Relaxed crystal structures

Co2NbSi (I4/mmm), relaxed in r2SCAN:
{"group": "I4/mmm", "cell": {"a": 4.066, "c": 12.261}, "sites": [["Co", "4c", 0, 0.5, 0], ["Co", "4d", 0, 0.5, 0.25], ["Nb", "4e", 0, 0, 0.1288], ["Si", "4e", 0, 0, 0.376]]}

Co2NbSi (P63/mmc), relaxed in r2SCAN:
{"group": "P6_3/mmc", "cell": {"a": 3.839, "c": 7.858}, "sites": [["Co", "4f", "1/3", "2/3", 0.5873], ["Nb", "2c", "1/3", "2/3", 0.25], ["Si", "2a", 0, 0, 0]]}

Co2NbSi (Pnma), relaxed in r2SCAN:
{"group": "Pnma", "cell": {"a": 6.553, "b": 6.303, "c": 4.853}, "sites": [["Co", "8d", 0.1851, 0.0489, 0.595], ["Nb", "4c", 0.0394, 0.25, 0.1386], ["Si", "4c", 0.3941, 0.25, 0.8576]]}

Co2NbSi (Cmc21), relaxed in r2SCAN:
{"group": "Cmc2_1", "cell": {"a": 3.629, "b": 79.362, "c": 7.013}, "sites": [["Co", "4a", 0, -0.001, 0.37], ["Co", "4a", 0, 0.5002, 0.1205], ["Co", "4a", 0, 0.5214, 0.3755], ["Co", "4a", 0, 0.0215, 0.135], ["Co", "4a", 0, 0.022, 0.6036], ["Co", "4a", 0, 0.5216, 0.8671], ["Co", "4a", 0, 0.0462, 0.3665], ["Co", "4a", 0, 0.542, 0.1435], ["Co", "4a", 0, 0.5443, 0.5969], ["Co", "4a", 0, 0.0401, 0.8682], ["Si", "4a", 0, 0.5585, 0.8848], ["Co", "4a", 0, 0.0645, 0.0691], ["Nb", "4a", 0, 0.0713, 0.6615], ["Nb", "4a", 0, 0.5733, 0.318], ["Co", "4a", 0, 0.5862, 0.9325], ["Si", "4a", 0, 0.0919, 0.1255], ["Si", "4a", 0, 0.5951, 0.6116], ["Co", "4a", 0, 0.1018, 0.4377], ["Nb", "4a", 0, 0.1113, 0.8192], ["Nb", "4a", 0, 0.6148, 0.1801], ["Co", "4a", 0, 0.6238, 0.563], ["Si", "4a", 0, 0.1305, 0.3842], ["Si", "4a", 0, 0.6346, 0.8822], ["Co", "4a", 0, 0.1412, 0.063], ["Nb", "4a", 0, 0.1506, 0.6799], ["Nb", "4a", 0, 0.6536, 0.3197], ["Co", "4a", 0, 0.6631, 0.9364], ["Si", "4a", 0, 0.1696, 0.1165], ["Si", "4a", 0, 0.6737, 0.6165], ["Co", "4a", 0, 0.1803, 0.4365], ["Nb", "4a", 0, 0.1897, 0.8197], ["Nb", "4a", 0, 0.6928, 0.1802], ["Co", "4a", 0, 0.7022, 0.5635], ["Si", "4a", 0, 0.2088, 0.3833], ["Si", "4a", 0, 0.7129, 0.8833], ["Co", "4a", 0, 0.2195, 0.0634], ["Nb", "4a", 0, 0.2289, 0.6801], ["Nb", "4a", 0, 0.732, 0.3197], ["Co", "4a", 0, 0.7414, 0.9364], ["Si", "4a", 0, 0.248, 0.1165]]}

Co2NbSi (Cm), relaxed in r2SCAN:
{"group": "Cm", "cell": {"a": 8.19, "b": 4.786, "c": 7.545, "beta": 90.35}, "sites": [["Co", "2a", 0.3333, 0, 0.063], ["Nb", "2a", 0.3384, 0, 0.4258], ["Nb", "2a", 0.6736, 0, 0.5697], ["Nb", "2a", 0.6674, 0, 0.9613], ["Si", "2a", -0.0045, 0, 0.0107], ["Si", "2a", 0.003, 0, 0.5076], ["Co", "2a", 0.8354, 0, 0.2569], ["Co", "4b", 0.0893, 0.7478, 0.2528], ["Si", "2a", 0.1966, 0, 0.7629], ["Co", "4b", 0.9338, 0.2512, 0.76]]}

Co2NbSi (Cmcm), relaxed in r2SCAN:
{"group": "Cmcm", "cell": {"a": 3.461, "b": 9.057, "c": 6.385}, "sites": [["Co", "8f", 0, 0.1375, 0.0491], ["Nb", "4c", 0, 0.4402, 0.25], ["Si", "4c", 0, 0.7231, 0.25]]}

Co2NbSi (Cmc21), relaxed in r2SCAN:
{"group": "Cmc2_1", "cell": {"a": 3.612, "b": 15.494, "c": 7.19}, "sites": [["Co", "4a", 0, 0.0276, 0.367], ["Co", "4a", 0, 0.5146, 0.6212], ["Si", "4a", 0, 0.5748, 0.8941], ["Co", "4a", 0, 0.1014, 0.0714], ["Nb", "4a", 0, 0.1355, 0.6675], ["Nb", "4a", 0, 0.6465, 0.3192], ["Co", "4a", 0, 0.7172, 0.938], ["Si", "4a", 0, 0.2441, 0.1223]]}

Co2NbSi (P21/m), relaxed in r2SCAN:
{"group": "P2_1/m", "cell": {"a": 9.116, "b": 3.642, "c": 9.388, "beta": 102.78}, "sites": [["Co", "2e", 0.0055, 0.25, 0.3939], ["Co", "2e", 0.0841, 0.25, 0.0462], ["Co", "2e", 0.5885, 0.25, 0.4576], ["Co", "2e", 0.7033, 0.25, 0.8862], ["Co", "2e", 0.8656, 0.25, 0.1405], ["Co", "2e", 0.9528, 0.25, 0.7931], ["Nb", "2e", 0.2092, 0.25, 0.6647], ["Nb", "2e", 0.2776, 0.25, 0.3143], ["Nb", "2e", 0.5486, 0.25, 0.1408], ["Si", "2e", 0.2932, 0.25, 0.9556], ["Si", "2e", 0.5045, 0.25, 0.6713], ["Si", "2e", 0.8431, 0.25, 0.544]]}
